Relaxed surfaces of TiTa2C3 (Immm)

Miller indices refer to the conventional cell with roughly a = 3.1 Å, b = 4.4 Å, c = 9.4 Å. A slab's termination, or an adsorbate's site, needn't be the most stable one. Unless it was free, the lattice is the bulk crystal's, which may come from another functional.

A (103) slab (12 C, 8 Ta and 4 Ti atoms), relaxed in r2SCAN:
24
Lattice="4.4163 0 0 -2.2082 6.6358 0 0 0 21.5633" pbc="T T F"
C 2.208 0.002 7.441
C 0 2.203 7.431
C 2.208 4.432 7.435
Ta 2.208 2.21 7.588
Ta 0 4.437 7.592
Ti 2.208 6.629 7.584
C 2.208 2.227 9.646
C 0 4.421 9.632
C 2.208 6.619 9.631
Ta 0 2.201 9.735
Ti 2.208 4.443 9.737
Ta 0 6.626 9.716
Ta 0 0.006 11.847
Ti 2.208 2.189 11.826
Ta 0 4.431 11.829
C 2.208 0.013 11.932
C 0 2.211 11.932
C 2.208 4.405 11.917
Ti 2.208 0.003 13.979
Ta 0 2.195 13.971
Ta 2.208 4.422 13.975
C 2.208 2.2 14.128
C 0 4.429 14.133
C 2.208 6.63 14.122

A (103) slab with F added as an adsorbate (24 C, 1 F, 16 Ta and 8 Ti atoms), relaxed in r2SCAN with the first 24 atoms held:
49
Lattice="2.2082 6.6358 0 -8.8327 0 0 0 0 21.5633" pbc="T T F"
C -6.625 0.002 6.191
C -2.208 0.002 6.191
C -4.416 2.203 6.181
C 0 2.203 6.181
C -6.625 4.432 6.185
C -2.208 4.432 6.185
Ta -6.625 2.21 6.338
Ta -2.208 2.21 6.338
Ta -4.416 4.437 6.342
Ta 0 4.437 6.342
Ti -6.625 6.629 6.334
Ti -2.208 6.629 6.334
C -6.625 2.227 8.396
C -2.208 2.227 8.396
C -4.416 4.421 8.382
C 0 4.421 8.382
C -6.625 6.619 8.381
C -2.208 6.619 8.381
Ta -4.416 2.201 8.485
Ta 0 2.201 8.485
Ti -6.625 4.443 8.487
Ti -2.208 4.443 8.487
Ta -4.416 6.626 8.466
Ta 0 6.626 8.466
Ta -4.423 0.002 10.594
Ti -6.631 2.231 10.598
Ti -2.201 2.199 10.574
Ta -4.475 4.423 10.59
Ta 0.058 4.429 10.589
Ta -6.618 6.611 10.616
C -6.623 0.013 10.678
C -2.209 0.016 10.68
C -4.416 2.208 10.679
C 0 2.208 10.678
C -6.624 4.406 10.684
C -2.208 4.408 10.657
Ti -6.617 0.014 12.728
Ti -2.215 0.011 12.731
Ta -4.413 2.195 12.723
Ta -0.003 2.192 12.721
Ta -2.208 4.424 12.708
C -0.001 0.013 12.858
C -6.623 2.187 12.86
C -2.208 2.201 12.862
C -4.401 4.431 12.875
C -0.015 4.432 12.875
C -2.208 6.632 12.858
Ta -6.624 4.43 13.012
F -6.625 4.424 14.915

A (103) slab with F added as an adsorbate (24 C, 1 F, 16 Ta and 8 Ti atoms), relaxed in r2SCAN with the first 24 atoms held:
49
Lattice="2.2082 6.6358 0 -8.8327 0 0 0 0 21.5633" pbc="T T F"
C -6.625 0.002 6.191
C -2.208 0.002 6.191
C -4.416 2.203 6.181
C 0 2.203 6.181
C -6.625 4.432 6.185
C -2.208 4.432 6.185
Ta -6.625 2.21 6.338
Ta -2.208 2.21 6.338
Ta -4.416 4.437 6.342
Ta 0 4.437 6.342
Ti -6.625 6.629 6.334
Ti -2.208 6.629 6.334
C -6.625 2.227 8.396
C -2.208 2.227 8.396
C -4.416 4.421 8.382
C 0 4.421 8.382
C -6.625 6.619 8.381
C -2.208 6.619 8.381
Ta -4.416 2.201 8.485
Ta 0 2.201 8.485
Ti -6.625 4.443 8.487
Ti -2.208 4.443 8.487
Ta -4.416 6.626 8.466
Ta 0 6.626 8.466
Ta -4.367 0.007 10.607
Ta -0.048 0.002 10.606
Ti -6.629 2.184 10.577
Ti -2.204 2.162 10.594
Ta -4.411 4.435 10.579
Ta -0.005 4.453 10.595
C -6.624 0.01 10.672
C -2.208 0.011 10.697
C -4.416 2.212 10.681
C -0.001 2.209 10.679
C -6.622 4.402 10.666
C -2.209 4.404 10.664
Ti -6.624 0.003 12.72
Ta -4.417 2.194 12.725
Ta 0.001 2.195 12.725
Ta -6.622 4.419 12.728
Ta -2.211 4.416 12.728
C -6.624 2.197 12.864
C -2.209 2.216 12.873
C -4.416 4.427 12.869
C 0.002 4.409 12.875
C -6.605 6.627 12.868
C -2.227 6.629 12.869
Ti -2.208 0 13.08
F -2.208 0 14.881
